Relaxed structures: P-3m1 Ba3MgNb2O9(11-20) on F-43m InP(110)

1 cell of Ba3MgNb2O9(11-20) on 3 of InP(110), with [0001] along [1-1-2]; the film is strained by +2.2% and +1.9% in the plane and −1.0% along its normal. The learned potential PET-MAD placed the film on the substrate, for up to three pairs of terminations. DFT then relaxed up to 6 Å on each side of the interface, with the rest of the substrate held and the rest of the film rigid, and the same atoms of each slab alone.

The strained slab of P-3m1 Ba3MgNb2O9(11-20) alone (21 Ba, 7 Mg, 14 Nb and 63 O atoms), relaxed in r2SCAN+rVV10:
105
Lattice="4.162 5.886 0 -8.3241 5.886 0 0 0 33.6" pbc="T T F"
O -0.195 6.874 6.901
O -1.396 1.795 7.005
O -2.986 5.868 7.174
Ba -3.397 3.448 7.923
Nb -1.562 6.702 8.062
Ba 1.665 5.503 8.232
O -7.482 6.441 8.174
O -2.231 8.5 8.165
Nb -0.265 2.226 8.349
O -0.633 4.133 8.276
Ba -4.903 7.313 8.367
Mg -2.862 10.394 8.551
O 1.406 2.884 9.603
O -5.488 4.972 9.642
O -0.226 6.821 9.614
O -4.36 9.811 9.646
O -1.405 1.783 9.743
O -2.889 6.013 9.809
Ba -0.796 4.459 11.047
O -3.539 3.52 11.074
Nb -4.217 5.311 11.088
O 1.949 5.265 11.106
Mg 1.233 7.33 11.095
O -4.964 7.381 11.113
Ba -2.136 8.324 11.123
Nb -5.623 9.373 11.093
Ba -7.676 6.353 11.193
O 1.3 2.938 12.521
O -5.572 4.936 12.492
O -2.864 5.887 12.52
O -4.314 9.776 12.489
O -1.418 1.997 12.558
O -0.149 6.829 12.555
Nb -0.138 2.381 13.948
Ba -3.549 3.433 13.948
O -0.78 4.413 13.948
Ba 1.987 5.395 13.949
Nb -1.424 6.446 13.948
O -7.745 6.468 13.948
Ba -4.946 7.355 13.949
O -2.141 8.244 13.949
Mg -2.863 10.298 13.949
O -1.41 1.993 15.345
O -0.152 6.833 15.343
O 1.298 2.944 15.373
O -5.58 4.94 15.411
O -2.862 5.881 15.375
O -4.311 9.772 15.409
O -3.583 3.525 16.801
Ba -0.783 4.412 16.802
Nb -4.3 5.324 16.802
O 2.021 5.301 16.802
Ba -7.711 6.376 16.801
O -4.942 7.356 16.801
Mg 1.299 7.355 16.802
Ba -2.175 8.338 16.803
Nb -5.586 9.389 16.802
O 1.3 2.938 18.228
O -5.572 4.936 18.198
O -2.864 5.887 18.227
O -4.314 9.776 18.196
O -1.418 1.997 18.265
O -0.149 6.829 18.262
Nb -0.138 2.381 19.655
Ba -3.549 3.433 19.654
O -0.78 4.413 19.654
Ba 1.987 5.395 19.656
Nb -1.424 6.446 19.655
O -7.745 6.468 19.654
Ba -4.946 7.355 19.656
O -2.141 8.244 19.655
Mg -2.863 10.298 19.655
O -0.152 6.833 21.049
O -1.41 1.993 21.052
O 1.298 2.944 21.08
O -5.58 4.94 21.118
O -2.862 5.881 21.081
O -4.311 9.772 21.115
Ba -7.681 6.355 22.414
O -3.538 3.518 22.522
Nb -4.215 5.308 22.521
O 1.955 5.268 22.5
Mg 1.233 7.33 22.522
O -4.97 7.382 22.489
Ba -2.132 8.329 22.484
Nb -5.619 9.373 22.521
Ba -0.796 4.457 22.56
O -2.895 6.025 23.796
O -1.41 1.796 23.883
O 1.418 2.886 24.017
O -5.484 4.968 23.967
O -0.231 6.819 23.993
O -4.357 9.811 23.961
Mg -2.859 10.388 25.055
Ba -4.896 7.293 25.232
Nb -0.254 2.232 25.267
O -0.616 4.136 25.339
Ba 1.671 5.504 25.396
O -7.492 6.431 25.421
O -2.236 8.495 25.446
Nb -1.553 6.704 25.549
Ba -3.379 3.438 25.728
O -2.979 5.86 26.437
O -1.372 1.805 26.624
O -0.178 6.896 26.702
